Relaxed point defects in Cu2Ga2Te3Se (C2)

Each is one defect in a periodic cell, named by the atoms that it adds and removes. Nearby atoms may have rearranged, and its site needn't be the most stable one. Unless it was free, the lattice is the bulk crystal's, which may come from another functional.

Cu in place of one Se atom (Cu13Ga12Se5Te18, charge -1), loosely relaxed in r2SCAN+rVV10:
48
Lattice="3.9124 -8.8553 5.29 3.9124 8.8553 5.29 -5.2605 0 10.5442" pbc="T T T"
Ga 0.187 1.7 2.94
Te 1.409 -1.65 4.079
Cu -0.434 0.01 4.569
Te 3.899 7.438 5.321
Te 4.01 -4.668 5.439
Cu 1.985 3.067 6.006
Cu 2.074 -3.118 6.091
Cu 2.471 -6.425 6.498
Te 0.072 1.453 6.595
Ga 4.463 -0.108 7.291
Ga 4.502 5.809 7.313
Se 2.594 -1.572 7.926
Se 2.596 4.377 7.923
Ga 0.873 -6.366 8.231
Ga 0.698 5.816 8.53
Ga 0.717 -0.118 8.582
Te 5.087 -4.581 9.222
Te -1.388 -1.479 9.304
Te 5.175 1.518 9.293
Te -1.372 4.365 9.281
Cu 3.171 -3.011 9.8
Cu 3.17 3.032 9.845
Cu -3.304 0.116 9.85
Te 1.234 -4.596 10.383
Te 1.317 7.536 10.451
Te 1.265 1.465 10.61
Cu -0.616 -2.977 11.227
Cu 5.799 0.049 11.288
Cu -0.692 2.985 11.348
Te 3.9 -1.547 11.783
Te -2.69 1.467 11.907
Te 3.825 4.448 11.855
Ga 1.845 -5.996 12.509
Ga 1.822 5.928 12.52
Ga 1.844 -0.153 12.616
Se -0.031 -7.445 13.183
Se -0.007 -1.665 13.173
Se -0.066 4.459 13.158
Ga -1.87 -0.158 13.725
Ga -1.88 -5.921 13.792
Ga -2.043 5.762 13.87
Te 2.528 1.454 14.537
Cu 0.552 3.01 14.993
Cu 0.599 -2.921 15.124
Te -1.362 1.47 15.79
Cu 3.228 0.074 16.562
Te 1.286 4.39 17.027
Te 1.291 -1.508 17.121

Cu in place of one Se atom (Cu13Ga12Se5Te18, charge -3), loosely relaxed in r2SCAN+rVV10:
48
Lattice="3.9124 -8.8553 5.29 3.9124 8.8553 5.29 -5.2605 0 10.5442" pbc="T T T"
Ga 0.131 2.082 2.831
Te 1.262 -1.522 4.062
Cu -0.631 0.203 4.457
Te 3.838 7.522 5.335
Cu 1.953 -3.069 6.008
Cu 1.989 3.053 6.017
Cu 2.304 -6.226 6.496
Te 0.042 1.478 6.61
Ga 4.429 -0.14 7.246
Ga 4.477 5.859 7.3
Se 2.541 -1.57 7.904
Se 2.592 4.415 7.93
Ga 0.705 5.881 8.548
Ga 0.688 -0.084 8.597
Te 5.111 1.522 9.167
Te 5.138 -4.451 9.288
Te -1.398 -1.499 9.299
Te -1.347 4.416 9.33
Cu 3.074 -3.012 9.799
Cu -3.325 0.109 9.835
Cu 3.182 3.102 9.877
Te 1.202 -4.653 10.375
Te 1.269 1.491 10.623
Te 1.331 7.403 10.629
Cu -0.54 -2.973 11.22
Cu 5.698 0.17 11.241
Cu -0.708 2.99 11.376
Te 3.831 -1.547 11.76
Te -2.748 1.507 11.883
Te 3.964 4.26 11.997
Ga 1.84 -5.892 12.524
Ga 1.911 5.726 12.563
Ga 1.839 -0.089 12.701
Se -0.028 -7.405 13.188
Se -0.057 -1.599 13.157
Se -0.043 4.369 13.259
Ga 5.553 0.997 13.508
Ga -1.944 -0.128 13.707
Ga -1.901 -5.911 13.783
Ga -1.978 5.814 13.883
Te 2.733 1.491 14.512
Cu 0.584 -2.883 15.082
Cu 0.633 2.918 15.071
Te -1.365 1.451 15.765
Te -1.279 -4.531 15.88
Cu 3.245 0.08 16.558
Te 1.289 4.44 17.027
Te 1.301 -1.495 17.107

Cu in place of one Se atom (Cu13Ga12Se5Te18, charge -2, atomic moments summing to 0.7 μB), loosely relaxed in r2SCAN+rVV10:
48
Lattice="3.9124 -8.8553 5.29 3.9124 8.8553 5.29 -5.2605 0 10.5442" pbc="T T T"
Ga 0.192 2.037 2.834
Te 1.251 -1.518 4.069
Cu -0.643 0.234 4.432
Te 3.823 7.489 5.335
Cu 1.962 -3.057 6.009
Cu 1.992 3.043 6.023
Cu 2.317 -6.23 6.471
Te 0.041 1.471 6.616
Ga 4.429 -0.12 7.229
Ga 4.471 5.843 7.312
Se 2.553 -1.56 7.896
Se 2.582 4.397 7.941
Ga 0.688 5.86 8.539
Ga 0.696 -0.087 8.603
Te 5.106 1.506 9.181
Te 5.117 -4.486 9.288
Te -1.392 -1.493 9.31
Te -1.368 4.403 9.333
Cu 3.079 -3.01 9.789
Cu -3.343 0.086 9.837
Cu 3.174 3.08 9.882
Te 1.203 -4.637 10.381
Te 1.255 1.487 10.638
Te 1.331 7.447 10.573
Cu -0.543 -2.97 11.235
Cu 5.702 0.17 11.266
Cu -0.715 2.996 11.386
Te 3.84 -1.546 11.762
Te -2.751 1.486 11.882
Te 3.97 4.26 11.987
Ga 1.834 -5.901 12.52
Ga 1.953 5.775 12.553
Ga 1.837 -0.099 12.7
Se -0.03 -7.417 13.199
Se -0.057 -1.609 13.175
Se -0.023 4.411 13.221
Ga 5.496 1.085 13.494
Ga -1.937 -0.133 13.726
Ga -1.907 -5.929 13.789
Ga -1.987 5.798 13.867
Te 2.745 1.485 14.518
Cu 0.652 2.964 15.04
Cu 0.583 -2.883 15.098
Te -1.338 1.48 15.748
Te -1.288 -4.553 15.911
Cu 3.239 0.076 16.57
Te 1.296 4.437 17.043
Te 1.298 -1.497 17.109

Cu in place of one Se atom (Cu13Ga12Se5Te18, charge -4, atomic moments summing to 0.6 μB), loosely relaxed in r2SCAN+rVV10:
48
Lattice="3.9124 -8.8553 5.29 3.9124 8.8553 5.29 -5.2605 0 10.5442" pbc="T T T"
Ga 0.161 1.974 2.786
Te 1.302 -1.56 4.076
Cu -0.588 0.189 4.43
Te 3.856 1.45 5.232
Te 3.822 7.564 5.347
Cu 1.979 -3.091 6.029
Cu 1.969 3.073 6.028
Cu 2.316 -6.183 6.539
Te 0.036 1.47 6.6
Ga 4.44 -0.104 7.279
Ga 4.462 5.878 7.293
Se 2.556 -1.582 7.91
Se 2.576 4.421 7.942
Ga 1.626 -7.655 8.342
Ga 0.693 5.89 8.54
Ga 0.685 -0.111 8.577
Te 5.143 1.514 9.249
Te 5.137 -4.491 9.251
Te -1.411 -1.518 9.275
Te -1.36 4.426 9.3
Cu 3.099 -3.028 9.812
Cu -3.32 0.105 9.817
Cu 3.196 3.096 9.87
Te 1.188 -4.652 10.351
Te 1.304 1.453 10.601
Te 1.335 7.432 10.594
Cu -0.564 -2.992 11.215
Cu -0.643 2.984 11.296
Cu 5.733 0.207 11.387
Te 3.845 -1.53 11.759
Te -2.679 1.519 11.827
Te 3.942 4.274 11.993
Ga 1.827 -5.897 12.498
Ga 1.875 5.719 12.523
Ga 1.824 -0.115 12.702
Se -0.037 -7.403 13.171
Se -0.073 -1.619 13.152
Se -0.045 4.329 13.219
Ga -1.953 -0.116 13.684
Ga -1.909 -5.903 13.783
Ga -1.96 5.793 13.923
Te 2.644 1.486 14.512
Cu 0.585 -2.863 15.105
Cu 0.586 2.91 15.076
Te -1.256 -4.543 15.886
Cu 3.235 0.075 16.542
Te 1.257 4.434 17.017
Te 1.302 -1.498 17.139

Cu in place of one Te atom (Cu13Ga12Se6Te17, charge -1), relaxed in r2SCAN+rVV10:
48
Lattice="3.9124 -8.8553 5.29 3.9124 8.8553 5.29 -5.2605 0 10.5442" pbc="T T T"
Te 1.305 -1.51 4.022
Cu 1.176 4.213 4.275
Cu -0.706 0.03 4.435
Cu 2.011 -2.978 5.972
Cu 2.149 2.967 6.178
Te 0.07 1.515 6.384
Ga 4.592 -0.174 7.262
Ga 4.574 5.862 7.269
Ga 4.26 -5.785 7.73
Se 2.471 -7.568 7.819
Se 2.644 -1.588 7.86
Se 2.684 4.415 7.948
Ga 0.753 -0.091 8.431
Ga 0.628 -6.165 8.492
Ga 0.716 5.774 8.515
Te -1.344 -1.442 9.261
Te 5.191 1.408 9.273
Te -1.351 4.361 9.288
Cu 3.152 -3.094 9.645
Cu -3.245 0.192 9.846
Cu 3.245 2.965 9.815
Te 1.235 -4.511 10.48
Te 1.271 1.468 10.513
Te 1.298 7.36 10.553
Cu 5.878 -0.099 11.212
Cu -0.657 -2.913 11.25
Cu -0.656 2.969 11.348
Te 3.957 -1.715 11.653
Te 3.93 4.366 11.84
Te -2.729 1.6 11.913
Ga 1.892 -0.22 12.45
Ga 1.873 -6.02 12.551
Ga 1.829 5.763 12.607
Se -0.021 -7.471 13.149
Se -0.026 -1.582 13.17
Se -0.039 4.341 13.221
Ga -1.919 -0.072 13.722
Ga -1.896 -6.003 13.825
Ga -2.166 5.429 14.263
Te 2.508 1.248 14.551
Cu 0.657 2.934 15.017
Cu 0.595 -2.898 15.119
Te -1.299 1.452 15.8
Te -1.222 7.429 15.813
Te -1.302 -4.482 15.859
Cu 3.204 -0.103 16.639
Te 1.326 4.344 17.054
Te 1.322 -1.733 17.292

Cu in place of one Te atom (Cu13Ga12Se6Te17, charge -3), relaxed in r2SCAN+rVV10:
48
Lattice="3.9124 -8.8553 5.29 3.9124 8.8553 5.29 -5.2605 0 10.5442" pbc="T T T"
Te 1.303 -1.448 4.085
Cu 0.931 4.043 4.324
Cu -0.662 0.2 4.441
Cu 2.542 3.394 5.929
Cu 1.996 -3.02 5.99
Te 0.26 2.081 5.979
Ga 4.626 -0.301 7.273
Ga 4.56 5.907 7.35
Ga 4.309 -5.682 7.569
Se 2.491 -7.496 7.755
Se 2.731 -1.691 7.855
Ga 0.571 -0.114 8.02
Se 2.726 4.433 8.053
Ga 0.644 -6.143 8.51
Ga 0.756 5.81 8.597
Te 5.186 1.351 9.256
Te -1.317 4.357 9.297
Te -1.446 -1.553 9.393
Cu 3.091 -3.041 9.726
Cu -3.351 0.085 9.832
Cu 3.197 2.865 9.868
Te 1.231 1.315 10.421
Te 1.103 -4.403 10.47
Te 1.406 7.404 10.624
Cu 5.82 -0.113 11.249
Cu -0.623 2.864 11.303
Cu -0.752 -2.905 11.423
Te 3.906 -1.704 11.745
Te 3.893 4.337 11.85
Te -2.745 1.54 11.867
Ga 1.986 -5.917 12.426
Ga 1.848 -0.151 12.482
Ga 1.805 5.747 12.722
Se 0.091 -7.451 13.137
Se -0.073 4.268 13.188
Se -0.034 -1.555 13.259
Ga -1.889 -6.096 13.776
Ga -1.923 -0.035 13.758
Ga -2.268 5.127 14.409
Te 2.563 1.238 14.626
Cu 0.693 2.925 15.003
Cu 0.645 -2.913 15.177
Te -1.328 -4.481 15.732
Te -1.227 1.413 15.848
Te -1.354 7.327 15.816
Cu 3.252 -0.146 16.706
Te 1.249 4.322 17.1
Te 1.398 -1.809 17.364

Cu in place of one Te atom (Cu13Ga12Se6Te17, charge -2, atomic moments summing to 0.7 μB), loosely relaxed in r2SCAN+rVV10:
48
Lattice="3.9124 -8.8553 5.29 3.9124 8.8553 5.29 -5.2605 0 10.5442" pbc="T T T"
Te 1.307 -1.46 4.066
Cu -0.68 0.147 4.44
Cu 0.869 3.994 4.376
Cu 2.479 3.321 5.947
Cu 1.998 -2.999 5.984
Te 0.226 1.88 6.131
Ga 4.617 -0.261 7.268
Ga 4.577 5.903 7.33
Ga 4.284 -5.725 7.598
Se 2.486 -7.529 7.768
Se 2.662 -1.619 7.852
Se 2.733 4.428 8.024
Ga 0.684 -0.043 8.239
Ga 0.641 -6.164 8.502
Ga 0.754 5.794 8.553
Te -1.392 -1.474 9.292
Te 5.194 1.379 9.251
Te -1.328 4.367 9.29
Cu 3.1 -3.035 9.684
Cu -3.333 0.112 9.833
Cu 3.239 2.914 9.862
Te 1.171 -4.452 10.467
Te 1.264 1.403 10.49
Te 1.358 7.389 10.589
Cu 5.856 -0.105 11.216
Cu -0.695 -2.877 11.302
Cu -0.648 2.915 11.323
Te 3.937 -1.705 11.695
Te -2.746 1.557 11.875
Te 3.908 4.354 11.861
Ga 1.945 -5.967 12.478
Ga 1.878 -0.191 12.482
Ga 1.794 5.748 12.66
Se 0.041 -7.465 13.133
Se -0.03 -1.568 13.21
Se -0.082 4.294 13.214
Ga -1.914 -0.045 13.743
Ga -1.893 -6.048 13.77
Ga -2.292 5.112 14.472
Te 2.547 1.23 14.609
Cu 0.694 2.93 15.007
Cu 0.629 -2.892 15.157
Te -1.322 -4.473 15.767
Te -1.23 1.418 15.832
Te -1.315 7.33 15.802
Cu 3.206 -0.169 16.696
Te 1.296 4.361 17.062
Te 1.345 -1.829 17.381

Cu in place of one Ga atom (Cu13Ga11Se6Te18, charge -2), relaxed in r2SCAN+rVV10:
48
Lattice="3.9124 -8.8553 5.29 3.9124 8.8553 5.29 -5.2605 0 10.5442" pbc="T T T"
Te 1.265 -1.526 4.03
Te 1.236 4.295 3.976
Cu -0.732 0.018 4.503
Te 3.879 1.422 5.276
Te 3.955 -4.5 5.36
Cu 2.02 -2.965 5.994
Cu 1.974 3.001 6.028
Te 0.026 1.404 6.528
Cu 4.461 -6.061 7.324
Ga 4.504 -0.144 7.293
Ga 4.501 5.795 7.314
Se 2.618 -7.474 7.918
Se 2.6 -1.585 7.913
Se 2.613 4.338 7.935
Ga 0.738 -6.143 8.527
Ga 0.705 -0.149 8.533
Ga 0.693 5.753 8.545
Te -1.369 -1.555 9.296
Te 5.2 1.392 9.309
Te -1.364 4.338 9.319
Cu 3.243 -2.97 9.791
Cu -3.288 0.048 9.818
Cu 3.249 2.957 9.81
Te 1.278 -4.484 10.54
Te 1.308 1.436 10.557
Te 1.276 7.335 10.583
Cu -0.647 -2.964 11.304
Cu -0.657 2.907 11.332
Cu 5.873 0.008 11.367
Te 3.921 -1.574 11.815
Te -2.672 1.456 11.832
Te 3.96 4.338 11.84
Ga 1.864 -6.046 12.583
Ga 1.864 -0.161 12.587
Ga 1.869 5.718 12.593
Se -0.043 -7.46 13.203
Se -0.021 -1.599 13.196
Se -0.055 4.329 13.199
Ga -1.936 -0.118 13.713
Ga -1.914 -5.964 13.872
Ga -2.002 5.73 13.884
Te 2.512 1.395 14.596
Cu 0.562 -2.966 15.094
Cu 0.546 2.952 15.081
Te -1.334 7.381 15.838
Cu 3.25 0.01 16.615
Te 1.309 -1.571 17.113
Te 1.284 4.351 17.085

Cu in place of one Ga atom (Cu13Ga11Se6Te18, charge -1, atomic moments summing to 0.8 μB), relaxed in r2SCAN+rVV10:
48
Lattice="3.9124 -8.8553 5.29 3.9124 8.8553 5.29 -5.2605 0 10.5442" pbc="T T T"
Te 1.265 -1.532 4.029
Te 1.247 4.273 3.97
Cu -0.725 0.014 4.504
Te 3.891 1.43 5.28
Te 3.957 -4.495 5.355
Cu 2.025 -2.952 6.004
Cu 1.981 2.995 6.03
Te 0.029 1.404 6.525
Cu 4.457 -6.054 7.305
Ga 4.501 -0.14 7.301
Ga 4.502 5.785 7.311
Se 2.638 -7.496 7.905
Se 2.602 -1.591 7.926
Se 2.603 4.338 7.936
Ga 0.756 -6.137 8.512
Ga 0.696 -0.145 8.536
Ga 0.693 5.762 8.555
Te -1.377 -1.552 9.315
Te 5.181 1.394 9.322
Te -1.381 4.342 9.321
Cu 3.242 -2.992 9.788
Cu -3.304 0.042 9.834
Cu 3.232 2.964 9.816
Te 1.282 -4.494 10.537
Te 1.291 1.444 10.562
Te 1.276 7.345 10.587
Cu -0.639 -2.969 11.306
Cu -0.654 2.927 11.331
Cu 5.868 -0.003 11.364
Te 3.926 -1.59 11.802
Te -2.66 1.462 11.824
Te 3.968 4.346 11.834
Ga 1.859 -6.053 12.588
Ga 1.871 -0.157 12.582
Ga 1.869 5.733 12.597
Se -0.049 -7.466 13.214
Se -0.025 -1.589 13.188
Se -0.052 4.331 13.203
Ga -1.939 -0.112 13.733
Ga -1.927 -5.974 13.873
Ga -2.003 5.739 13.867
Te 2.53 1.395 14.591
Cu 0.554 -2.952 15.083
Cu 0.561 2.948 15.075
Te -1.345 7.369 15.835
Cu 3.251 0.013 16.618
Te 1.305 -1.564 17.104
Te 1.293 4.343 17.084

Ga in place of one Se atom (Cu12Ga13Se5Te18, charge -1), relaxed in r2SCAN+rVV10:
48
Lattice="3.9124 -8.8553 5.29 3.9124 8.8553 5.29 -5.2605 0 10.5442" pbc="T T T"
Te 1.369 -1.604 4.002
Cu -0.641 -0.247 4.582
Te 3.844 1.48 5.326
Cu 2.042 -2.975 6.046
Cu 1.918 3.033 6.019
Te -0.045 1.444 6.405
Ga 4.496 -0.09 7.345
Ga 4.496 5.789 7.271
Ga 4.363 -6.18 7.407
Ga 2.591 -7.827 7.882
Se 2.585 -1.536 7.897
Se 2.588 4.378 7.897
Ga 0.831 -6.178 8.411
Ga 0.68 -0.088 8.463
Ga 0.674 5.787 8.522
Te 5.178 -4.437 9.276
Te -1.371 -1.493 9.265
Te -1.378 4.366 9.263
Te 5.215 1.439 9.405
Cu 3.129 -2.983 9.746
Cu -3.258 0.13 9.795
Cu 3.262 3.047 9.779
Te 1.167 -4.443 10.478
Te 1.342 1.481 10.481
Te 1.172 7.393 10.556
Cu 5.822 -0.248 11.229
Cu -0.696 -2.89 11.308
Cu -0.561 2.994 11.25
Te 3.804 -1.614 11.787
Te -2.529 1.504 11.802
Te 3.914 4.42 11.816
Ga 1.813 -5.966 12.491
Ga 1.839 -0.059 12.583
Ga 1.849 5.794 12.553
Se -0.045 -7.419 13.178
Se -0.04 -1.52 13.171
Se -0.041 4.352 13.166
Ga -1.911 -0.058 13.767
Ga -1.93 5.791 13.785
Ga -1.91 -5.97 13.859
Te 2.456 1.508 14.546
Cu 0.602 -2.888 15.04
Cu 0.488 2.999 15.087
Te -1.262 7.386 15.777
Te -1.262 -4.447 15.876
Cu 3.17 0.133 16.56
Te 1.283 -1.494 17.079
Te 1.285 4.363 17.085

Ga in place of one Se atom (Cu12Ga13Se5Te18, charge -3), relaxed in r2SCAN+rVV10:
48
Lattice="3.9124 -8.8553 5.29 3.9124 8.8553 5.29 -5.2605 0 10.5442" pbc="T T T"
Te 1.346 -1.579 4.049
Cu -0.613 -0.057 4.616
Te 3.822 1.484 5.234
Cu 2.059 -2.998 6.043
Cu 1.934 3.064 6.003
Te 0.011 1.455 6.517
Te 0.026 -4.457 6.563
Ga 4.472 -0.071 7.261
Ga 4.476 5.86 7.284
Ga 4.214 -6.287 7.404
Ga 2.577 -7.993 7.898
Se 2.585 -1.53 7.901
Se 2.592 4.406 7.899
Ga 0.951 -6.28 8.398
Ga 0.702 -0.066 8.54
Ga 0.703 5.857 8.514
Te 5.151 -4.47 9.233
Te -1.385 -1.504 9.237
Te 5.162 1.449 9.288
Te -1.334 4.405 9.281
Cu 3.122 -3.005 9.748
Cu -3.309 0.085 9.771
Cu 3.246 3.066 9.8
Te 1.146 -4.463 10.485
Te 1.356 1.482 10.571
Te 1.27 7.418 10.574
Cu 5.795 -0.068 11.179
Cu -0.702 -2.883 11.289
Cu -0.6 2.969 11.251
Te 3.834 -1.586 11.746
Te -2.585 1.481 11.759
Ga 1.842 -5.947 12.509
Ga 1.836 5.754 12.523
Ga 1.875 -0.088 12.637
Se -0.042 -7.4 13.174
Se -0.043 -1.529 13.171
Se -0.036 4.295 13.171
Ga -1.955 -0.08 13.708
Ga -1.93 -5.952 13.844
Ga -1.917 5.742 13.819
Te 2.495 1.482 14.587
Cu 0.617 -2.874 15.06
Cu 0.516 2.973 15.097
Te -1.358 7.415 15.767
Te -1.234 -4.461 15.859
Cu 3.228 0.087 16.576
Te 1.306 -1.501 17.11
Te 1.253 4.4 17.076

Ga in place of one Te atom (Cu12Ga13Se6Te17, charge -3), relaxed in r2SCAN+rVV10:
48
Lattice="3.9124 -8.8553 5.29 3.9124 8.8553 5.29 -5.2605 0 10.5442" pbc="T T T"
Te 1.267 -1.546 4.024
Ga 1.019 4.362 4.425
Cu -0.724 0.016 4.485
Te 3.842 7.292 5.222
Te 3.855 1.469 5.276
Te 3.967 -4.535 5.364
Cu 2.029 -2.989 5.99
Cu 1.975 3.012 6.064
Te 0.026 1.42 6.502
Ga 4.526 -0.203 7.204
Ga 4.454 5.82 7.272
Ga 4.585 -5.874 7.753
Se 2.549 -7.532 7.868
Se 2.555 -1.563 7.872
Se 2.615 4.331 7.987
Ga 0.708 -6.128 8.547
Ga 0.617 -0.181 8.492
Ga 0.683 5.751 8.508
Te -1.43 -1.617 9.3
Te 5.177 1.349 9.253
Te -1.367 4.331 9.302
Cu 3.192 -2.948 9.687
Cu -3.382 -0.027 9.802
Cu 3.239 2.909 9.83
Te 1.246 -4.462 10.544
Te 1.288 1.382 10.531
Te 1.295 7.313 10.557
Cu -0.679 -2.966 11.341
Cu 5.837 -0.061 11.301
Cu -0.64 2.888 11.309
Te 3.848 -1.599 11.775
Te -2.665 1.4 11.791
Te 3.978 4.311 11.833
Ga 1.865 -6.042 12.558
Ga 1.855 -0.148 12.621
Ga 1.853 5.664 12.568
Se -0.032 -7.471 13.198
Se -0.053 -1.592 13.222
Se -0.033 4.295 13.157
Ga -1.947 -0.109 13.762
Ga -1.937 -6.006 13.853
Ga -2.31 5.375 13.897
Te 2.518 1.398 14.649
Cu 0.577 -2.953 15.122
Cu 0.549 2.96 15.061
Cu 3.269 -0.028 16.631
Te 1.247 4.353 17.096
Te 1.355 -1.62 17.152

Ga in place of one Te atom (Cu12Ga13Se6Te17, charge -2, atomic moments summing to 0.6 μB), relaxed in r2SCAN+rVV10:
48
Lattice="3.9124 -8.8553 5.29 3.9124 8.8553 5.29 -5.2605 0 10.5442" pbc="T T T"
Te 1.266 -1.538 4.015
Ga 1.062 4.295 4.383
Cu -0.73 0.008 4.473
Te 3.844 1.492 5.268
Cu 2.023 -2.97 5.989
Cu 1.944 2.99 6.153
Te 0.013 1.37 6.523
Ga 4.519 -0.165 7.236
Ga 4.473 5.82 7.265
Ga 4.523 -5.867 7.652
Se 2.553 -7.534 7.858
Se 2.616 -1.62 7.909
Se 2.621 4.351 7.999
Ga 0.7 -6.137 8.523
Ga 0.677 -0.214 8.521
Ga 0.681 5.752 8.535
Te -1.411 -1.584 9.304
Te 5.17 1.369 9.281
Te -1.377 4.335 9.303
Cu 3.155 -2.998 9.806
Cu -3.376 -0.004 9.811
Cu 3.234 2.925 9.842
Te 1.286 1.395 10.531
Te 1.218 -4.501 10.55
Te 1.275 7.333 10.566
Cu -0.693 -2.958 11.331
Cu 5.873 -0.063 11.284
Cu -0.648 2.894 11.304
Te 3.889 -1.591 11.796
Te -2.676 1.428 11.796
Te 3.972 4.333 11.835
Ga 1.86 -6.06 12.577
Ga 1.852 -0.163 12.591
Ga 1.856 5.696 12.576
Se -0.024 4.301 13.148
Se -0.045 -7.48 13.195
Se -0.056 -1.583 13.206
Ga -1.939 -6.021 13.841
Ga -1.954 -0.097 13.757
Ga -2.254 5.399 13.879
Te 2.514 1.372 14.612
Cu 0.562 2.95 15.04
Cu 0.574 -2.937 15.105
Te -1.387 7.29 15.753
Te -1.31 -4.51 15.869
Cu 3.242 -0.024 16.625
Te 1.315 -1.606 17.144
Te 1.256 4.333 17.087

Ga in place of one Cu atom (Cu11Ga13Se6Te18, charge +2), loosely relaxed in r2SCAN+rVV10:
48
Lattice="3.9124 -8.8553 5.29 3.9124 8.8553 5.29 -5.2605 0 10.5442" pbc="T T T"
Te 1.327 -1.618 3.993
Te 1.265 4.361 4.034
Ga -0.677 -0.029 4.547
Te 3.906 -4.459 5.291
Cu 1.997 2.957 6.009
Cu 1.969 -2.972 6.069
Te 0.026 1.44 6.605
Ga 4.453 5.703 7.223
Ga 4.569 -6.014 7.304
Ga 4.521 -0.144 7.322
Se 2.592 -7.464 7.913
Se 2.617 -1.586 7.905
Se 2.586 4.292 7.922
Ga 0.672 5.718 8.436
Ga 0.623 -6.029 8.588
Ga 0.725 -0.222 8.594
Te -1.385 -1.552 9.319
Te 5.17 1.393 9.34
Te -1.37 4.344 9.303
Cu 3.219 -2.942 9.786
Cu -3.331 0.014 9.789
Cu 3.202 2.934 9.804
Te 1.275 -4.425 10.555
Te 1.275 1.433 10.558
Te 1.217 7.301 10.561
Cu -0.659 -2.934 11.327
Cu 5.895 -0.014 11.334
Cu -0.636 2.96 11.31
Te 3.919 -1.539 11.79
Te -2.589 1.401 11.783
Te 3.941 4.318 11.808
Ga 1.779 -6.006 12.58
Ga 1.852 -0.152 12.585
Ga 1.909 5.71 12.646
Se -0.049 -7.482 13.206
Se -0.046 -1.579 13.208
Se -0.033 4.329 13.184
Ga -1.953 -6.055 13.823
Ga -1.868 -0.066 13.814
Ga -1.929 5.764 13.801
Te 2.511 1.388 14.603
Cu 0.583 -2.951 15.078
Cu 0.587 2.987 15.076
Te -1.348 7.359 15.82
Te -1.326 1.463 15.859
Cu 3.241 0.03 16.62
Te 1.308 -1.562 17.085
Te 1.312 4.35 17.1

One Cu vacancy (Cu31Ga32Se16Te48, charge -1), relaxed in r2SCAN+rVV10:
127
Lattice="-15.7155 0 5.2364 -10.455 -11.8071 -5.3078 10.455 -11.8071 5.3078" pbc="T T T"
Cu -12.378 -11.772 -4.505
Ga -9.911 -9.016 -3.292
Ga -9.853 -14.864 -3.21
Se -5.228 -7.48 -2.654
Se -11.754 -10.43 -2.622
Ga -13.627 -8.998 -2.091
Ga -7.173 -11.994 -2.03
Ga -7.135 -6.059 -2.028
Te -2.663 -16.299 -1.267
Te -15.713 -10.398 -1.296
Te -2.65 -10.407 -1.266
Te -9.199 -7.472 -1.276
Te -2.655 -4.507 -1.255
Te -9.321 -13.23 -1.25
Cu -4.621 -14.751 -0.774
Cu -4.609 -8.861 -0.773
Te -19.626 -10.357 -0.055
Te -0.003 -19.206 -0.003
Te -6.578 -16.237 -0.02
Te -12.979 -13.303 -0.039
Te -6.551 -10.363 -0.031
Te -13.092 -7.415 -0.036
Te -0.007 -7.412 -0.002
Te -6.543 -4.46 -0.015
Te -0.007 -1.507 0.02
Cu -8.475 -20.659 0.742
Cu -15.026 -17.712 0.721
Cu -1.938 -17.7 0.745
Cu -21.573 -14.763 0.703
Cu -8.513 -14.693 0.68
Cu -14.948 -11.838 0.692
Cu -21.56 -8.857 0.705
Cu -15.017 -5.907 0.719
Cu -8.475 -2.954 0.74
Cu -1.936 -11.804 0.751
Cu -8.54 -8.914 0.75
Cu -1.935 -5.902 0.762
Te -10.479 -10.532 1.113
Te -3.905 -19.252 1.227
Te -10.441 -16.299 1.233
Te -16.955 -13.354 1.19
Te -3.898 -13.363 1.239
Te -23.522 -10.405 1.197
Te -16.977 -7.467 1.205
Te -3.897 -7.465 1.238
Te -10.435 -4.516 1.22
Te -3.881 -1.563 1.26
Ga -5.965 -17.839 1.991
Ga -12.539 -14.894 1.97
Ga 0.586 -14.906 2.014
Ga -19.037 -11.958 1.961
Ga -5.974 -11.95 1.991
Ga -12.433 -9.037 1.958
Ga 0.591 -8.996 2.022
Ga -5.969 -6.059 2.007
Ga -19.038 -6.05 1.97
Ga -12.497 -3.099 1.988
Ga -5.94 -0.142 2.016
Se -7.857 -19.285 2.621
Se -14.414 -16.354 2.613
Se -1.317 -16.34 2.634
Se -20.949 -13.382 2.574
Se -7.874 -13.382 2.615
Se -14.382 -10.437 2.586
Se -1.317 -10.431 2.635
Se -7.878 -7.502 2.599
Se -14.404 -4.53 2.599
Se -1.316 -4.525 2.638
Se -7.856 -1.576 2.618
Se 5.23 -13.387 2.665
Ga -9.758 -17.848 3.227
Ga -16.3 -14.901 3.204
Ga -9.778 -11.916 3.198
Ga -16.278 -9.014 3.21
Ga -9.759 -6.057 3.239
Ga -16.294 -3.09 3.236
Ga -9.757 -0.148 3.241
Ga -3.217 -14.905 3.251
Ga 3.332 -11.951 3.275
Ga -3.219 -9 3.257
Ga 3.328 -6.038 3.272
Ga -3.204 -3.082 3.31
Te -11.823 -19.263 4.001
Te -5.289 -16.311 4.016
Te -11.82 -13.374 4.001
Te 1.257 -13.363 4.031
Te -5.292 -10.413 4.013
Te -11.835 -7.463 3.983
Te 1.257 -7.453 4.037
Te -5.293 -4.513 4.012
Te -11.837 -1.55 4
Te 7.798 -10.417 4.063
Cu -7.223 -20.668 4.497
Cu -13.776 -17.713 4.492
Cu -0.695 -17.72 4.517
Cu -7.242 -14.751 4.497
Cu -13.77 -11.811 4.472
Cu -0.694 -11.805 4.52
Cu -7.246 -8.856 4.494
Cu 5.848 -8.853 4.532
Cu -13.781 -5.903 4.485
Cu -0.691 -5.887 4.531
Cu -7.236 -2.949 4.505
Cu 5.856 -14.752 4.555
Te -15.72 -13.312 5.232
Te -9.174 -16.268 5.259
Te -2.636 -13.313 5.274
Te -9.184 -10.363 5.253
Te 3.91 -10.362 5.296
Te -2.632 -7.405 5.276
Te -9.181 -4.456 5.252
Cu -11.102 -14.759 6.018
Cu -4.57 -11.807 6.031
Cu -11.112 -8.851 6.003
Te -13.06 -16.321 6.5
Te -6.528 -13.371 6.518
Te -13.066 -10.419 6.491
Te 0.018 -10.413 6.533
Te -6.53 -7.469 6.509
Te -13.085 -4.506 6.5
Ga -8.588 -11.945 7.277
Ga -2.048 -8.997 7.3
Ga -8.589 -6.046 7.271
Se -3.952 -10.433 7.912
Se -10.494 -7.478 7.886
Ga -5.853 -8.998 8.534
Cu -3.334 -11.8 9.807
